Relaxed point defects in Sc2CoSi2 (C2/m)

Each is one defect in a periodic cell, named by the atoms that it adds and removes. Nearby atoms may have rearranged, and its site needn't be the most stable one. Unless it was free, the lattice is the bulk crystal's, which may come from another functional.

One Sc vacancy (Co10Sc19Si20, net moment 4.3 μB), relaxed in r2SCAN:
49
Lattice="-4.51 0 8.286 5.3027 0 8.2317 4.9063 9.8981 -0.0271" pbc="T T T"
Si 4.321 7.937 1.02
Sc -1.42 0 2.733
Sc 3.441 5.941 2.694
Co 0.511 2.015 3.139
Co 5.418 7.883 3.112
Si 1.455 0 3.434
Si 1.529 3.973 3.569
Si -1.138 1.986 4.724
Si 3.772 3.955 4.663
Si 3.768 7.913 4.697
Co -0.14 0 5.2
Co -0.149 3.966 5.186
Co 4.757 5.932 5.159
Sc 1.863 1.974 5.517
Sc 6.77 7.924 5.49
Sc -3.027 0 5.562
Sc 1.87 5.941 5.555
Si 1.124 0 7.231
Si 1.044 3.943 7.222
Si 5.951 5.955 7.195
Si 1.067 7.91 7.226
Sc 4.051 0 7.361
Sc -0.946 1.921 7.426
Sc 3.975 3.939 7.376
Sc -0.931 5.959 7.403
Sc 3.96 7.978 7.399
Sc 1.78 1.998 9.127
Sc 6.624 4.005 9.099
Sc 1.717 5.893 9.126
Sc 6.687 7.9 9.099
Si -0.132 0 9.303
Si 4.718 1.962 9.279
Si -0.285 3.93 9.297
Si 4.621 5.968 9.27
Sc 3.805 7.952 10.927
Sc -1.101 1.946 10.954
Sc 3.838 3.958 10.953
Co 0.937 3.949 11.339
Co 5.843 5.949 11.312
Co 0.957 0 11.357
Si 1.923 1.977 11.842
Si 1.925 5.926 11.827
Si 6.83 7.921 11.815
Si -0.754 0 12.913
Si 4.169 5.943 12.922
Co 0.225 1.97 13.433
Co 5.131 7.928 13.406
Sc 2.266 3.957 13.813
Si 1.463 1.988 15.485

One Co vacancy (Co9Sc20Si20, net moment 0.9 μB), relaxed in r2SCAN:
49
Lattice="-4.51 0 8.286 5.3027 0 8.2317 4.9063 9.8981 -0.0271" pbc="T T T"
Si 4.244 7.916 0.999
Sc -1.425 0 2.741
Sc 3.442 5.958 2.705
Co 0.557 2.005 3.049
Co 5.463 7.893 3.022
Si 1.455 0 3.526
Si 1.531 3.972 3.555
Si -1.099 1.92 4.686
Si 3.778 3.964 4.668
Si 3.807 7.978 4.659
Co 4.767 5.973 5.147
Co -0.14 3.925 5.174
Sc 1.838 1.96 5.531
Sc 1.866 5.942 5.532
Sc 6.744 7.938 5.503
Sc -3.027 0 5.579
Si 1.062 3.963 7.222
Si 5.968 5.935 7.195
Si 1.033 7.916 7.21
Si 1.123 0 7.321
Sc 3.951 0 7.373
Sc -0.958 2.008 7.436
Sc 3.949 3.966 7.373
Sc -0.957 5.932 7.4
Sc 3.949 7.89 7.409
Sc -3.149 0 9.104
Sc 1.747 1.985 9.127
Sc 6.651 3.952 9.074
Sc 1.745 5.946 9.101
Sc 6.654 7.913 9.1
Si -0.252 0 9.316
Si 4.64 1.983 9.258
Si -0.26 3.969 9.302
Si 4.647 5.929 9.275
Sc 3.827 7.917 10.945
Sc -1.08 1.981 10.972
Sc 3.839 3.94 10.964
Co 0.931 3.95 11.346
Co 5.837 5.948 11.319
Co 0.906 0 11.381
Si 1.938 1.963 11.829
Si 1.927 5.926 11.814
Si 6.845 7.935 11.802
Si 4.175 5.934 12.927
Si -0.782 0 12.958
Co 0.247 1.973 13.417
Co 5.153 7.925 13.39
Sc 2.262 3.956 13.791
Si 1.429 1.982 15.469

One Si vacancy (Co10Sc20Si19, net moment 2.5 μB), relaxed in r2SCAN:
49
Lattice="-4.51 0 8.286 5.3027 0 8.2317 4.9063 9.8981 -0.0271" pbc="T T T"
Si 4.241 7.911 1.018
Sc 3.433 5.923 2.682
Co 0.552 1.979 3.081
Co 5.458 7.92 3.054
Si 1.541 0 3.545
Si 1.534 3.957 3.563
Si 3.782 7.919 4.641
Si -1.124 1.979 4.669
Si 3.766 3.964 4.68
Co -0.145 0 5.12
Co 4.763 5.942 5.136
Co -0.143 3.956 5.163
Sc 1.863 1.975 5.546
Sc 1.861 5.937 5.547
Sc 6.77 7.923 5.519
Sc -3.008 0 5.592
Si 1.008 0 7.2
Si 1.05 3.956 7.226
Si 5.956 5.942 7.199
Si 1.033 7.919 7.214
Sc 3.951 7.921 7.333
Sc 3.933 0 7.389
Sc -0.955 1.977 7.36
Sc 3.942 3.964 7.401
Sc -0.964 5.934 7.428
Sc -3.215 0 9.127
Sc 1.719 1.904 9.082
Sc 6.653 3.957 9.085
Sc 1.747 5.941 9.112
Sc 6.626 7.994 9.055
Si 4.637 1.987 9.277
Si -0.261 3.91 9.305
Si 4.645 5.988 9.277
Sc 3.799 0 10.941
Sc 3.829 3.975 10.941
Sc -1.035 1.928 11.004
Sc 3.871 7.971 10.977
Co 5.82 5.944 11.35
Co 0.914 3.954 11.377
Co 0.982 0 11.533
Si 1.921 1.993 11.811
Si 1.93 5.941 11.822
Si 6.827 7.905 11.784
Si 4.162 5.935 12.939
Si -0.745 0 12.981
Co 0.251 1.993 13.412
Co 5.157 7.905 13.385
Sc 2.257 3.961 13.806
Si 1.43 1.979 15.473
